Relaxed structures: P42/mnm MnO2(110) on F-43m InP(100)

2 cells of MnO2(110) on 2 of InP(100), with [1-10] along [001]; the film is strained by +2.8% and −5.0% in the plane and −0.7% along its normal. The learned potential PET-MAD placed the film on the substrate, for up to three pairs of terminations. DFT then relaxed up to 6 Å on each side of the interface, with the rest of the substrate held and the rest of the film rigid, and the same atoms of each slab alone.

The strained slab of P42/mnm MnO2(110) alone (28 Mn and 56 O atoms), relaxed in r2SCAN+rVV10:
84
Lattice="4.162 4.162 0 -4.162 4.162 0 0 0 34.56" pbc="T T F"
O 1.415 4.623 6.853
O -0.666 6.704 6.853
O -0.413 0.714 7.921
O 1.153 2.28 7.903
O -2.494 2.795 7.921
O -0.928 4.361 7.903
Mn 2.451 3.579 7.954
Mn 0.37 5.66 7.954
Mn -0.67 2.539 8.159
Mn -2.751 4.62 8.159
O 1.407 4.616 9.245
O -0.674 6.697 9.245
O -0.666 2.542 9.943
O -2.748 4.623 9.943
O 1.645 2.772 11.121
O 3.262 4.389 11.114
Mn 1.413 4.62 11.074
O -0.436 4.853 11.121
O 1.181 6.47 11.114
Mn -0.669 6.702 11.073
Mn 0.372 1.5 11.171
Mn -1.709 3.581 11.171
O -0.668 2.54 12.342
O -2.749 4.621 12.342
O 1.412 4.622 12.992
O -0.669 6.703 12.992
O -0.437 0.682 14.205
O 1.18 2.321 14.203
Mn -0.669 2.541 14.205
O -2.518 2.763 14.205
Mn 2.453 3.582 14.205
O -0.901 4.402 14.203
Mn -2.75 4.622 14.205
Mn 0.372 5.663 14.205
O 1.413 4.621 15.417
O -0.669 6.702 15.417
O -0.669 2.541 16.068
O -2.75 4.622 16.068
Mn 0.372 1.5 17.28
O 1.644 2.763 17.28
Mn -1.709 3.582 17.28
O 3.261 4.402 17.279
Mn 1.413 4.622 17.281
O -0.437 4.844 17.28
O 1.18 6.483 17.279
Mn -0.669 6.703 17.281
O -0.668 2.54 18.493
O -2.749 4.621 18.493
O 1.412 4.622 19.144
O -0.669 6.703 19.144
O -0.437 0.682 20.356
O 1.18 2.321 20.355
Mn -0.669 2.541 20.356
O -2.518 2.763 20.356
Mn 2.453 3.582 20.356
O -0.901 4.402 20.355
Mn -2.75 4.622 20.356
Mn 0.372 5.663 20.356
O 1.413 4.621 21.569
O -0.669 6.702 21.569
O -0.669 2.541 22.219
O -2.75 4.622 22.219
Mn 0.372 1.5 23.367
O 1.634 2.761 23.441
Mn -1.709 3.581 23.367
O 3.273 4.4 23.443
O -0.447 4.842 23.441
O 1.192 6.481 23.443
Mn 1.412 4.62 23.508
Mn -0.669 6.702 23.508
O -0.668 2.541 24.612
O -2.748 4.622 24.612
O 1.409 4.616 25.36
O -0.672 6.697 25.36
Mn -0.668 2.538 26.381
Mn -2.749 4.619 26.381
O -0.407 0.72 26.691
O 1.149 2.275 26.705
O -2.488 2.801 26.691
O -0.932 4.356 26.705
Mn 2.453 3.578 26.767
Mn 0.372 5.66 26.767
O 1.415 4.622 27.815
O -0.666 6.703 27.815

The interface (16 In, 28 Mn, 56 O and 16 P atoms), relaxed in r2SCAN+rVV10:
116
Lattice="4.162 4.162 0 -4.162 4.162 0 0 0 60.48" pbc="T T F"
In -0.001 0.005 7.797
P 0.001 2.387 8.004
P 0.001 5.946 8.002
In -2.08 6.242 9.557
In 2.078 6.242 9.558
P -2.088 4.161 11.045
P 2.088 4.16 11.046
In 0 0 12.509
In 0 4.162 12.509
P 0 2.081 13.98
P 0 6.243 13.98
In -2.081 2.081 15.452
In 2.081 2.081 15.452
P -2.081 4.162 16.923
P 2.081 4.162 16.923
In 0 0 18.395
In 0 4.162 18.395
P 0 2.081 19.866
P 0 6.243 19.866
In -2.081 2.081 21.338
In 2.081 2.081 21.338
P -2.081 4.162 22.809
P 2.081 4.162 22.809
In 0 0 24.281
In 0 4.162 24.281
P 0.002 2.092 25.733
P -0.014 6.232 25.733
In 2.074 6.241 27.23
In 2.075 2.085 27.262
P -2.342 4.152 28.717
P 2.324 4.177 28.735
In -0.012 4.144 29.59
O -0.053 4.034 31.626
O -2.129 6.12 31.655
O -0.319 1.723 32.696
O -2.367 3.769 32.708
O 2.259 4.303 32.716
O 0.215 6.346 32.698
Mn 1.011 2.975 32.805
Mn -1.116 5.095 32.806
Mn -0.054 8.197 32.895
Mn 2.03 6.118 33.008
O -0.054 4.034 34.048
O -2.135 6.115 34.049
O 2.028 6.118 34.779
O -0.054 8.197 34.813
O 0.184 2.19 35.945
O 1.792 3.798 35.942
Mn -0.054 4.036 35.913
O -1.899 4.274 35.945
O -0.291 5.882 35.942
Mn -2.135 6.117 35.93
Mn 3.083 5.061 35.996
Mn 0.971 7.174 35.996
O 2.027 6.117 37.172
O -0.054 8.198 37.172
O -0.055 4.036 37.822
O -2.136 6.117 37.822
O -0.287 1.735 39.034
Mn 0.986 2.996 39.035
O -2.368 3.816 39.034
O 2.258 4.258 39.035
Mn -1.095 5.077 39.035
Mn 2.026 6.117 39.035
O 0.177 6.339 39.035
Mn -0.054 8.198 39.035
O -0.054 4.036 40.248
O -2.135 6.117 40.248
O 2.026 6.117 40.898
O -0.055 8.198 40.898
O 0.177 2.177 42.111
O 1.794 3.816 42.109
Mn -0.055 4.036 42.111
O -1.904 4.258 42.111
Mn 3.067 5.077 42.111
O -0.287 5.897 42.109
Mn -2.136 6.117 42.111
Mn 0.986 7.158 42.111
O 2.027 6.117 43.323
O -0.054 8.198 43.323
O -0.055 4.036 43.974
O -2.136 6.117 43.974
O -0.287 1.735 45.185
Mn 0.986 2.996 45.186
O -2.368 3.816 45.185
O 2.258 4.258 45.186
Mn -1.095 5.077 45.186
Mn 2.026 6.117 45.187
O 0.177 6.339 45.186
Mn -0.054 8.198 45.187
O -0.054 4.036 46.399
O -2.135 6.117 46.399
O 2.026 6.117 47.05
O -0.055 8.198 47.05
Mn 3.067 5.076 48.197
Mn 0.986 7.157 48.197
O 0.167 2.175 48.271
O 1.806 3.814 48.274
Mn -0.054 4.035 48.339
O -1.914 4.256 48.271
O -0.275 5.895 48.274
Mn -2.136 6.116 48.339
O 2.028 6.117 49.442
O -0.053 8.198 49.442
O -0.058 4.03 50.191
O -2.139 6.112 50.191
Mn 2.027 6.114 51.211
Mn -0.054 8.195 51.211
O -0.318 1.689 51.535
O -2.399 3.77 51.535
O 2.288 4.296 51.521
O 0.207 6.377 51.521
Mn 0.986 2.993 51.597
Mn -1.095 5.074 51.597
O -0.052 4.036 52.646
O -2.133 6.117 52.646
